Relaxed structures from a DFT study of interstitial H in amorphous In-Ga-Zn oxide (In:Ga:Zn = 3:1:1)

They can include metastable forms and reference structures, such as a clean host or a free molecule. Learned potentials proposed many of the starting structures, and made any amorphous part.

A periodic cell (Ga14HIn42O98Zn14, charge -1), relaxed in r2SCAN:
169
Lattice="12.9117 0 0 0 12.9117 0 0 0 12.9117" pbc="T T T"
O 7.913 2.776 0.043
O 0.649 3.397 0.043
O 2.452 5.46 0.041
O 10.66 3.082 0.161
O 12.278 5.938 0.282
O 10.092 7.931 0.312
O 2.128 8.264 0.477
In 12.127 1.708 0.632
O 10.93 12.739 0.695
O 8.982 5.594 0.822
O 4.947 9.072 0.816
In 6.079 11.203 0.798
O 8.031 12.423 0.782
Zn 8.572 9.044 1.044
O 3.65 11.569 1.073
O 0.86 0.502 1.183
In 3.638 6.958 1.311
O 12.092 9.533 1.295
In 3.927 0.803 1.398
In 12.81 11.547 1.449
In 7.051 1.393 1.478
In 0.887 5.14 1.485
Ga 7.147 5.988 1.508
O 3.027 2.764 1.688
In 9.246 3.657 1.681
In 10.898 6.443 1.713
O 5.308 5.731 1.792
Zn 0.861 8.559 1.896
O 5.709 12.872 2.195
O 7.424 7.678 2.408
O 9.329 10.22 2.38
In 9.6 12.423 2.383
O 8.976 1.672 2.533
O 5.851 2.808 2.572
O 10.856 4.559 2.599
O 0.174 6.936 2.713
O 2.7 5.62 2.772
In 4.184 4.115 2.872
O 7.798 4.748 2.854
In 5.595 8.693 2.89
O 1.222 10.359 2.854
O 6.574 10.482 2.898
Zn 2.951 11.253 2.905
O 12.222 1.751 3.11
In 1.501 2.04 3.112
Zn 11.01 9.625 3.062
O 2.891 0.343 3.25
O 3.647 8.161 3.178
O 11.524 11.681 3.175
O 0.736 4.05 3.34
O 10.194 7.467 3.388
H 4.228 10.685 3.742
Zn 5.509 11.87 3.825
Ga 6.717 3.774 3.961
Zn 8.17 10.422 4
In 11.742 3.652 4.179
In 1.327 6.006 4.336
In 8.334 7.34 4.308
O 8.613 12.271 4.319
Zn 9.174 1.971 4.434
O 3.196 2.879 4.49
In 12.212 0.093 4.596
O 11.817 9.037 4.741
O 5.247 4.608 4.77
O 7.339 2.351 4.943
Ga 11.317 7.3 4.879
In 0.752 9.891 4.887
O 1.131 0.982 5.141
O 12.183 5.734 5.111
O 5.708 8.316 5.094
In 3.36 0.9 5.301
O 9.929 3.589 5.345
In 3.636 8.549 5.275
O 7.601 5.796 5.39
O 1.635 7.838 5.43
O 8.28 9.145 5.44
O 5.098 12.739 5.425
O 10.553 0.974 5.523
O 2.633 10.435 5.554
Zn 5.767 6.349 5.743
O 12.796 11.496 5.965
O 12.441 3.093 6.215
In 3.571 4.062 6.219
O 10.014 7.222 6.22
O 1.678 5.074 6.349
In 9.257 12.473 6.309
O 3.947 6.278 6.541
Ga 0.838 1.961 6.685
Ga 7.026 2.139 6.699
In 9.052 5.074 6.66
Zn 6.567 9.079 6.827
Ga 9.591 8.928 6.937
Zn 10.585 2.47 6.997
O 10.094 10.758 6.96
O 2.634 2.122 7.074
In 12.607 5.053 7.058
O 7.595 0.377 7.263
O 5.334 1.775 7.303
Ga 2.578 10.557 7.408
In 2.153 7.058 7.479
In 5.451 12.471 7.459
O 7.958 3.414 7.589
O 6.091 7.224 7.642
O 3.415 8.905 7.615
O 3.285 12.236 7.669
In 12.029 10.856 7.789
O 10.812 4.392 7.855
O 0.123 6.895 7.893
O 5.881 10.511 7.933
O 4.574 4.211 8.095
O 8.25 9.06 8.204
O 10.053 1.079 8.311
O 0.326 1.248 8.324
Ga 4.824 6.029 8.442
O 1.037 10.182 8.361
O 8.729 5.772 8.642
O 11.033 8.957 8.565
In 2.276 0.737 8.842
Ga 5.032 2.632 8.927
In 7.419 7.372 9.235
Zn 7.394 4.282 9.306
O 3.314 6.762 9.305
In 8.066 0.728 9.366
Ga 10.131 4.728 9.547
Zn 4.037 8.661 9.501
O 5.963 12.801 9.578
In 12.183 7.433 9.695
O 11.957 11.753 9.663
In 11.619 1.01 9.781
O 6.118 5.7 9.842
O 3.733 1.795 9.868
O 6.662 2.5 9.905
In 9.586 9.79 9.879
In 6.386 10.743 10.03
O 8.376 11.55 10.189
O 5.849 8.725 10.34
O 11.182 3.27 10.386
O 0.701 6.012 10.55
In 0.81 10.583 10.461
O 2.203 12.351 10.487
O 10.868 6.059 10.628
O 8.712 8.06 10.681
O 2.6 9.222 10.779
O 8.772 4.337 10.858
O 9.422 1.088 11.008
In 4.431 0.227 11.145
O 12.566 8.854 11.174
In 2.266 7.054 11.429
O 12.747 1.017 11.548
In 12.367 4.611 11.608
Ga 9.449 2.817 11.714
Zn 5.354 5.607 11.663
O 5.023 11.177 11.693
O 4.689 3.851 11.827
O 10.301 10.383 11.78
Zn 6.242 2.742 11.876
In 9.07 6.461 11.88
Ga 1.367 0.141 12.144
O 4.331 7.184 12.066
In 9.413 12.193 12.143
Ga 5.969 8.342 12.257
O 2.902 1.179 12.405
O 1.077 11.184 12.536
In 2.81 3.358 12.562
O 6.919 6.692 12.568
Ga 11.369 9.113 12.562
O 5.576 1.092 12.731
O 7.27 9.698 12.714
In 3.16 10.038 12.682

A periodic cell (Ga14HIn42O98Zn14, charge -1), relaxed in HSE06:
169
Lattice="12.9117 0 0 0 12.9117 0 0 0 12.9117" pbc="T T T"
O 0.648 3.408 0.022
O 7.844 2.809 0.083
O 2.433 5.472 0.055
O 10.601 3.027 0.168
O 12.25 5.891 0.294
O 10.118 7.919 0.306
In 12.121 1.713 0.542
O 2.144 8.276 0.485
O 10.921 12.738 0.675
O 8.98 5.586 0.824
O 4.966 9.109 0.799
In 6.094 11.185 0.794
O 8.034 12.427 0.776
Zn 8.599 9.028 1.033
O 3.6 11.586 1.049
O 0.818 0.535 1.182
In 3.624 6.937 1.314
O 12.096 9.559 1.276
In 3.92 0.808 1.386
In 12.793 11.575 1.44
In 7.032 1.382 1.485
In 0.877 5.144 1.484
Ga 7.136 5.979 1.511
O 3.016 2.765 1.694
In 9.241 3.655 1.707
In 10.888 6.422 1.716
O 5.296 5.724 1.793
Zn 0.858 8.576 1.891
O 5.693 12.848 2.168
O 7.415 7.656 2.434
O 9.334 10.22 2.367
In 9.599 12.429 2.362
O 8.953 1.669 2.535
O 5.815 2.774 2.584
O 10.836 4.551 2.62
O 0.185 6.933 2.691
O 7.769 4.718 2.842
O 2.701 5.618 2.785
In 4.168 4.111 2.882
In 5.597 8.673 2.872
O 1.191 10.376 2.866
O 6.541 10.469 2.903
Zn 2.915 11.277 2.873
Zn 11.028 9.654 3.038
In 1.478 2.043 3.105
O 3.656 8.168 3.144
O 2.884 0.368 3.229
O 12.224 1.758 3.191
O 11.518 11.72 3.167
O 0.726 4.055 3.316
O 10.187 7.444 3.384
H 4.177 10.68 3.748
Zn 5.474 11.87 3.814
Ga 6.694 3.739 3.95
Zn 8.157 10.398 3.962
In 11.754 3.661 4.19
In 1.325 6.014 4.325
In 8.347 7.34 4.318
O 8.599 12.248 4.277
Zn 9.183 1.978 4.438
O 3.182 2.896 4.494
In 12.196 0.111 4.619
O 11.838 9.027 4.692
O 5.25 4.598 4.763
O 7.346 2.346 4.948
Ga 11.315 7.306 4.866
In 0.729 9.924 4.896
O 12.194 5.75 5.104
O 5.657 8.316 5.096
O 1.143 0.959 5.154
In 3.611 8.619 5.219
In 3.363 0.926 5.267
O 9.945 3.588 5.35
O 7.616 5.823 5.412
O 1.664 7.837 5.415
O 8.26 9.144 5.431
O 5.062 12.728 5.429
O 10.518 0.945 5.556
O 2.592 10.45 5.578
Zn 5.757 6.351 5.737
O 12.738 11.492 5.972
O 12.462 3.093 6.226
In 3.571 4.061 6.229
O 10.028 7.25 6.215
In 9.221 12.412 6.242
O 1.68 5.076 6.318
O 3.964 6.217 6.586
Ga 0.869 1.967 6.679
Ga 7.055 2.122 6.704
In 9.046 5.063 6.673
Zn 6.539 9.056 6.84
Ga 9.573 8.934 6.931
Zn 10.591 2.475 7.004
In 12.619 5.065 7.043
O 10.085 10.751 6.961
O 2.668 2.106 7.057
O 7.64 0.365 7.262
O 5.375 1.746 7.314
Ga 2.571 10.544 7.433
In 2.185 7.053 7.459
In 5.449 12.47 7.461
O 7.965 3.409 7.583
O 3.412 8.899 7.608
O 6.089 7.215 7.657
O 3.31 12.194 7.731
O 10.822 4.429 7.831
In 12.012 10.869 7.817
O 0.169 6.875 7.913
O 5.912 10.527 7.929
O 4.582 4.177 8.103
O 8.256 9.028 8.213
O 0.38 1.268 8.325
O 10.076 1.162 8.392
Ga 4.824 5.999 8.445
O 1.024 10.193 8.374
O 11.033 8.978 8.591
O 8.739 5.746 8.657
In 2.302 0.72 8.841
Ga 5.055 2.607 8.926
In 7.424 7.34 9.231
Zn 7.424 4.268 9.317
O 3.329 6.76 9.304
In 8.094 0.713 9.363
Zn 4.042 8.647 9.503
Ga 10.19 4.707 9.554
O 5.989 12.802 9.575
In 12.203 7.457 9.685
O 12.003 11.804 9.654
In 11.678 1.068 9.762
O 6.125 5.685 9.843
O 3.759 1.762 9.859
O 6.671 2.502 9.916
In 9.555 9.747 9.892
In 6.388 10.753 10.021
O 8.382 11.528 10.184
O 11.328 3.322 10.338
O 5.855 8.742 10.35
In 0.813 10.607 10.466
O 2.222 12.355 10.5
O 0.721 6.078 10.575
O 10.882 6.085 10.609
O 8.687 8.024 10.69
O 2.613 9.238 10.794
O 8.83 4.304 10.854
O 9.356 1.089 11.048
In 4.438 0.22 11.15
O 12.569 8.879 11.163
In 2.285 7.084 11.443
O 12.772 1.018 11.529
In 12.42 4.649 11.573
Zn 5.351 5.616 11.659
O 5.056 11.198 11.703
Ga 9.334 2.785 11.783
O 4.653 3.869 11.841
O 10.286 10.371 11.77
Zn 6.186 2.738 11.872
In 9.098 6.445 11.883
Ga 1.383 0.143 12.143
O 4.333 7.19 12.088
In 9.407 12.178 12.133
Ga 5.986 8.345 12.256
O 2.901 1.192 12.406
O 1.055 11.207 12.536
In 2.798 3.367 12.585
O 6.923 6.689 12.581
Ga 11.377 9.122 12.55
O 5.558 1.097 12.739
O 7.288 9.69 12.727
In 3.175 10.036 12.684

A periodic cell (Ga14In42O98Zn14), relaxed in r2SCAN:
168
Lattice="12.9117 0 0 0 12.9117 0 0 0 12.9117" pbc="T T T"
O 7.937 2.818 0.005
O 0.675 3.403 0.036
O 2.479 5.469 0.079
O 10.678 3.082 0.165
O 12.301 5.949 0.273
O 10.107 7.943 0.277
O 2.121 8.289 0.459
In 12.153 1.719 0.628
O 10.931 12.746 0.683
O 9.001 5.616 0.805
O 4.944 8.983 0.817
O 8.027 12.436 0.776
In 6.065 11.203 0.891
Zn 8.589 9.046 0.986
O 0.864 0.491 1.194
In 3.642 7.023 1.303
O 12.069 9.556 1.274
O 3.769 11.472 1.269
In 7.065 1.468 1.411
In 12.77 11.565 1.433
In 3.954 0.772 1.458
In 0.906 5.164 1.487
Ga 7.168 6.029 1.5
O 3.051 2.749 1.723
In 9.265 3.682 1.663
In 10.908 6.458 1.69
O 5.333 5.877 1.903
Zn 0.843 8.576 1.871
O 5.792 0.062 2.242
O 7.481 7.722 2.395
O 9.289 10.239 2.362
In 9.563 12.442 2.36
O 8.98 1.679 2.525
O 5.884 2.904 2.536
O 10.875 4.572 2.59
O 0.177 6.954 2.708
O 2.752 5.712 2.821
O 1.156 10.37 2.843
In 4.192 4.153 2.88
O 7.832 4.794 2.85
In 5.613 8.639 2.882
O 6.404 10.53 2.988
Zn 2.869 11.241 3
O 12.259 1.76 3.127
Zn 10.984 9.636 3.052
In 1.538 2.041 3.158
O 3.586 8.463 3.171
O 11.444 11.706 3.18
O 2.926 0.286 3.301
O 0.779 4.072 3.332
O 10.196 7.475 3.364
Zn 8.112 10.29 3.924
Ga 6.739 3.824 3.964
Zn 6.273 12.343 3.972
In 11.77 3.661 4.161
In 1.32 6.021 4.341
In 8.347 7.281 4.302
O 8.313 12.242 4.291
Zn 9.174 2.032 4.412
O 3.226 2.837 4.493
In 12.221 0.089 4.593
O 11.8 9.042 4.729
O 5.243 4.605 4.782
O 7.312 2.334 4.914
Ga 11.32 7.299 4.852
In 0.762 9.847 4.867
O 1.146 0.972 5.149
O 12.184 5.732 5.102
O 5.735 8.248 5.055
In 3.395 0.848 5.349
O 9.949 3.582 5.341
In 3.662 8.485 5.29
O 2.726 10.474 5.347
O 7.606 5.729 5.376
O 1.618 7.859 5.438
O 8.274 9.114 5.423
O 5.114 12.617 5.408
O 10.479 0.904 5.455
Zn 5.782 6.321 5.748
O 12.85 11.478 5.933
O 12.43 3.074 6.196
In 3.558 4.061 6.204
O 10.008 7.205 6.191
In 9.182 12.42 6.241
O 1.672 5.078 6.343
O 3.926 6.316 6.5
Ga 0.847 1.969 6.678
Ga 7.022 2.15 6.685
In 9.073 5.069 6.663
Zn 6.577 9.081 6.813
Ga 9.608 8.92 6.91
O 10.116 10.754 6.873
Zn 10.583 2.439 6.975
O 2.635 2.158 7.081
In 12.604 5.043 7.05
Ga 2.588 10.618 7.248
O 7.591 0.378 7.252
O 5.327 1.762 7.277
In 2.136 7.072 7.474
O 3.407 8.961 7.524
O 3.263 12.314 7.516
In 5.47 12.45 7.461
O 7.963 3.411 7.573
O 6.091 7.228 7.622
In 12.043 10.866 7.757
O 10.818 4.379 7.851
O 0.111 6.893 7.882
O 5.872 10.491 7.957
O 4.585 4.229 8.064
O 8.266 9.063 8.175
O 10.069 1.09 8.31
O 0.332 1.251 8.312
O 1.088 10.239 8.279
Ga 4.822 6.045 8.429
O 11.038 8.977 8.533
O 8.736 5.782 8.632
In 2.288 0.754 8.822
Ga 5.025 2.64 8.897
In 7.419 7.384 9.217
Zn 7.403 4.288 9.291
O 3.322 6.816 9.264
In 8.086 0.735 9.352
Zn 4.029 8.721 9.441
Ga 10.146 4.739 9.538
O 11.994 11.748 9.639
O 5.95 12.793 9.582
In 12.192 7.449 9.684
In 11.639 1.002 9.771
O 6.12 5.706 9.822
O 3.736 1.814 9.866
O 6.659 2.503 9.873
In 9.582 9.798 9.854
In 6.375 10.754 10.079
O 8.37 11.56 10.176
O 5.84 8.74 10.332
O 11.193 3.282 10.398
In 0.869 10.594 10.417
O 0.723 6.034 10.544
O 2.227 12.372 10.461
O 10.883 6.074 10.614
O 8.696 8.077 10.673
O 8.785 4.347 10.838
O 2.626 9.25 10.766
O 9.431 1.094 10.999
In 4.441 0.251 11.15
O 12.587 8.884 11.144
In 2.28 7.076 11.423
O 12.765 1.014 11.545
In 12.396 4.626 11.599
Zn 5.354 5.604 11.635
Ga 9.495 2.832 11.688
Zn 6.254 2.752 11.837
O 10.293 10.392 11.756
O 4.982 11.198 11.755
O 4.697 3.854 11.854
In 9.074 6.465 11.853
O 4.327 7.168 12.032
Ga 1.381 0.141 12.139
In 9.406 12.2 12.131
Ga 5.963 8.334 12.241
O 2.929 1.138 12.457
Ga 11.379 9.131 12.525
O 1.144 11.187 12.538
In 2.831 3.347 12.597
O 6.92 6.689 12.558
O 5.583 1.112 12.73
O 7.236 9.725 12.726
In 3.178 10.067 12.709

A periodic cell (Ga14HIn42O98Zn14, charge +1), relaxed in r2SCAN:
169
Lattice="12.9117 0 0 0 12.9117 0 0 0 12.9117" pbc="T T T"
O 7.893 2.802 0.009
O 0.648 3.385 0.003
O 10.628 3.096 0.162
O 12.25 5.936 0.212
O 10.075 7.913 0.267
O 2.123 8.231 0.515
In 12.085 1.732 0.639
O 8.973 5.6 0.75
O 10.904 12.754 0.735
O 4.858 8.883 0.823
O 7.976 12.424 0.769
Zn 8.57 9.08 0.914
In 6.001 11.214 0.989
In 3.64 6.834 1.055
O 0.803 0.516 1.221
O 3.755 11.451 1.224
O 12.036 9.528 1.292
In 3.884 0.711 1.441
In 7.005 1.486 1.443
In 0.866 5.142 1.4
Ga 7.191 6.136 1.452
In 12.728 11.558 1.495
O 3.034 2.708 1.713
In 9.205 3.696 1.661
In 10.89 6.44 1.674
Zn 0.791 8.565 1.878
O 5.378 6.247 2.069
O 5.734 0.102 2.313
O 7.549 7.832 2.281
O 9.267 10.24 2.317
In 9.492 12.424 2.375
O 8.916 1.692 2.53
O 5.941 3.08 2.504
O 10.83 4.563 2.583
O 0.182 6.885 2.636
O 2.794 5.717 2.723
O 1.104 10.369 2.849
O 7.839 4.973 2.877
In 5.486 8.478 2.854
In 4.121 4.051 2.962
O 6.323 10.445 2.994
Zn 2.947 11.068 2.959
O 12.163 1.772 3.12
In 1.455 1.962 3.08
Zn 10.933 9.602 3.075
O 2.824 0.19 3.237
O 0.777 4.03 3.239
O 11.377 11.69 3.215
O 10.198 7.446 3.37
O 3.678 9.343 3.657
Zn 8.051 10.166 3.861
Ga 6.758 3.974 4.015
Zn 6.219 12.281 4.008
In 11.763 3.678 4.153
In 1.321 5.949 4.242
In 8.281 7.14 4.165
O 8.221 12.158 4.252
Zn 9.123 2.084 4.411
O 3.182 2.773 4.5
In 12.097 0.136 4.596
H 2.571 8.261 4.588
O 11.855 9.008 4.719
O 5.163 4.603 4.775
O 7.261 2.402 4.907
Ga 11.303 7.283 4.863
O 5.827 8.14 4.923
In 0.727 10.012 4.893
O 1.063 0.959 5.106
O 12.216 5.729 5.054
O 1.808 7.936 5.143
In 3.27 0.759 5.255
O 9.944 3.607 5.333
O 8.446 8.973 5.317
O 7.541 5.667 5.389
O 4.909 12.441 5.375
O 10.349 0.907 5.462
In 4.422 9.841 5.541
Zn 5.65 6.358 5.689
O 2.482 10.823 5.679
O 12.672 11.552 5.971
O 12.432 3.078 6.203
O 1.697 5.083 6.191
In 9.1 12.328 6.157
In 3.545 3.969 6.256
O 10.107 7.125 6.282
Ga 0.795 1.905 6.677
Ga 7.031 2.134 6.681
In 9.078 5.092 6.66
O 3.98 6.11 6.662
Zn 6.888 8.827 6.672
O 5.9 10.448 6.843
Ga 9.688 8.86 6.919
O 10.05 10.732 6.912
Zn 10.552 2.465 6.976
In 12.666 5.089 7.017
O 2.603 2.026 7.066
O 7.586 0.343 7.234
O 5.345 1.673 7.273
In 2.31 7.19 7.277
Ga 2.445 10.657 7.532
In 5.495 12.383 7.472
O 7.996 3.371 7.579
O 6.1 7.217 7.621
O 3.436 9.069 7.559
O 10.869 4.434 7.828
O 0.28 6.98 7.752
In 11.949 10.957 7.805
O 3.394 12.168 7.933
O 4.553 4.111 8.148
O 8.298 9.031 8.156
O 10.065 1.129 8.331
O 0.3 1.17 8.314
Ga 4.82 5.97 8.419
O 0.926 10.201 8.408
O 11.049 8.954 8.51
O 8.722 5.764 8.63
In 2.26 0.745 8.873
Ga 5.055 2.536 8.902
O 3.335 6.849 9.23
In 7.415 7.375 9.209
In 8.131 0.686 9.328
Zn 7.415 4.231 9.277
Ga 10.153 4.738 9.508
Zn 4.035 8.726 9.463
In 12.244 7.442 9.566
O 5.999 12.522 9.578
O 11.832 11.731 9.723
In 11.595 1.03 9.799
O 6.136 5.657 9.786
O 3.767 1.739 9.899
O 6.682 2.391 9.878
In 9.651 9.781 9.871
O 8.47 11.557 10.22
O 5.827 8.804 10.31
O 11.189 3.284 10.373
O 0.694 5.986 10.437
O 10.883 6.109 10.541
In 0.749 10.588 10.508
O 2.109 12.352 10.513
In 6.575 10.732 10.621
O 8.639 8.114 10.693
O 8.783 4.344 10.82
O 2.576 9.22 10.785
O 9.429 1.098 11.014
In 4.393 0.159 11.139
O 12.525 8.843 11.123
In 2.271 7.037 11.249
In 12.378 4.619 11.545
O 12.698 0.996 11.578
Zn 5.394 5.521 11.565
Ga 9.442 2.833 11.697
Zn 6.227 2.659 11.83
In 9.107 6.461 11.804
O 10.236 10.345 11.839
O 4.904 11.169 11.844
O 4.713 3.816 11.938
O 4.323 7.098 11.91
Ga 1.313 0.13 12.174
Ga 5.888 8.277 12.227
In 9.459 12.223 12.165
O 2.885 1.103 12.448
O 6.884 6.673 12.513
Ga 11.366 9.086 12.545
In 2.81 3.282 12.575
O 7.129 9.766 12.644
O 1.079 11.168 12.605
O 5.546 1.03 12.732
In 3.105 10.02 12.728
O 2.428 5.42 12.849

A periodic cell (Ga14HIn42O98Zn14, charge +1), relaxed in HSE06:
169
Lattice="12.9117 0 0 0 12.9117 0 0 0 12.9117" pbc="T T T"
O 7.867 2.812 0.017
O 10.595 3.053 0.168
O 12.213 5.888 0.229
O 10.093 7.92 0.265
In 12.083 1.724 0.549
O 2.148 8.238 0.533
O 10.907 12.749 0.709
O 8.983 5.608 0.761
O 4.875 8.925 0.813
O 7.991 12.421 0.757
Zn 8.577 9.074 0.928
In 5.98 11.179 0.99
In 3.63 6.823 1.074
O 0.768 0.542 1.215
O 3.732 11.455 1.222
O 12.048 9.557 1.273
In 3.888 0.713 1.445
In 7.003 1.452 1.414
In 0.847 5.133 1.394
Ga 7.193 6.142 1.476
In 12.732 11.578 1.493
O 2.991 2.689 1.72
In 9.198 3.686 1.659
In 10.871 6.422 1.682
Zn 0.789 8.574 1.873
O 5.378 6.336 2.079
O 5.735 0.065 2.271
O 7.574 7.823 2.315
O 9.278 10.253 2.318
In 9.502 12.435 2.353
O 8.896 1.683 2.525
O 5.832 2.982 2.499
O 10.797 4.557 2.606
O 0.2 6.877 2.616
O 2.81 5.7 2.747
O 7.764 4.864 2.81
In 5.488 8.471 2.854
O 1.096 10.385 2.855
In 4.055 4.007 2.997
O 6.312 10.433 2.987
Zn 2.951 11.059 2.962
In 1.414 1.941 3.069
Zn 10.955 9.63 3.057
O 2.817 0.211 3.23
O 12.165 1.767 3.196
O 0.76 4.031 3.218
O 11.382 11.725 3.203
O 10.205 7.441 3.371
O 3.678 9.317 3.651
Zn 8.045 10.197 3.841
Ga 6.7 3.869 3.944
Zn 6.196 12.284 3.996
In 11.762 3.68 4.155
In 1.316 5.942 4.23
In 8.305 7.222 4.21
O 8.218 12.169 4.24
Zn 9.135 2.065 4.412
O 3.13 2.803 4.525
In 12.095 0.13 4.627
H 2.551 8.238 4.569
O 11.881 9.009 4.682
O 5.179 4.565 4.771
O 7.271 2.377 4.903
Ga 11.311 7.298 4.856
O 5.819 8.124 4.929
In 0.731 10.015 4.89
O 12.221 5.743 5.05
O 1.072 0.937 5.133
O 1.807 7.915 5.139
In 3.268 0.797 5.236
O 9.957 3.592 5.34
O 8.437 9.032 5.334
O 7.593 5.727 5.37
O 4.934 12.568 5.379
O 10.343 0.881 5.488
In 4.379 9.711 5.566
Zn 5.683 6.323 5.678
O 2.491 10.77 5.68
O 12.663 11.526 5.978
In 9.082 12.305 6.136
O 12.456 3.095 6.208
O 1.701 5.107 6.192
In 3.541 3.981 6.274
O 10.112 7.169 6.269
In 9.074 5.08 6.649
Ga 0.82 1.925 6.676
Ga 7.039 2.12 6.677
O 3.999 6.1 6.661
Zn 6.874 8.853 6.691
O 5.85 10.462 6.782
Ga 9.685 8.882 6.929
O 10.051 10.747 6.931
Zn 10.562 2.471 6.977
In 12.663 5.102 7.003
O 2.623 2.04 7.065
O 7.608 0.335 7.244
O 5.372 1.671 7.298
In 2.315 7.155 7.282
Ga 2.443 10.644 7.53
In 5.477 12.386 7.455
O 7.983 3.381 7.555
O 6.1 7.222 7.634
O 3.418 9.042 7.564
O 10.874 4.458 7.816
O 0.296 6.959 7.786
In 11.951 10.952 7.82
O 3.382 12.158 7.921
O 4.553 4.108 8.156
O 8.294 9.023 8.165
O 0.339 1.211 8.322
O 10.076 1.178 8.372
Ga 4.829 5.965 8.421
O 0.93 10.203 8.417
O 11.038 8.972 8.536
O 8.731 5.748 8.618
In 2.28 0.742 8.864
Ga 5.066 2.535 8.907
O 3.346 6.836 9.232
In 7.427 7.345 9.198
In 8.142 0.676 9.325
Zn 7.436 4.221 9.274
Ga 10.179 4.742 9.506
Zn 4.037 8.709 9.478
In 12.254 7.465 9.578
O 5.988 12.5 9.561
O 11.895 11.776 9.703
In 11.633 1.054 9.776
O 6.146 5.649 9.786
O 3.782 1.723 9.892
O 6.69 2.39 9.88
In 9.607 9.751 9.879
O 8.456 11.544 10.22
O 5.827 8.815 10.33
O 11.238 3.313 10.367
O 0.707 6.04 10.475
O 10.892 6.127 10.528
In 0.761 10.607 10.507
O 2.134 12.358 10.51
In 6.56 10.741 10.631
O 8.63 8.074 10.687
O 8.811 4.342 10.816
O 2.586 9.223 10.806
O 9.399 1.096 11.024
In 4.394 0.163 11.143
O 12.533 8.868 11.121
In 2.291 7.053 11.271
O 12.725 0.996 11.548
In 12.405 4.644 11.522
Zn 5.397 5.532 11.565
Ga 9.402 2.823 11.71
Zn 6.199 2.669 11.828
In 9.128 6.455 11.818
O 10.239 10.35 11.806
O 4.686 3.831 11.939
O 4.321 7.098 11.938
O 4.917 11.192 11.861
Ga 1.333 0.131 12.162
Ga 5.899 8.279 12.239
In 9.455 12.217 12.154
O 2.889 1.107 12.457
O 6.886 6.673 12.538
Ga 11.367 9.105 12.535
In 2.805 3.285 12.596
O 7.143 9.768 12.647
O 1.085 11.188 12.6
O 5.534 1.043 12.724
In 3.113 10.021 12.735
O 0.649 3.393 12.878
O 2.418 5.424 12.881
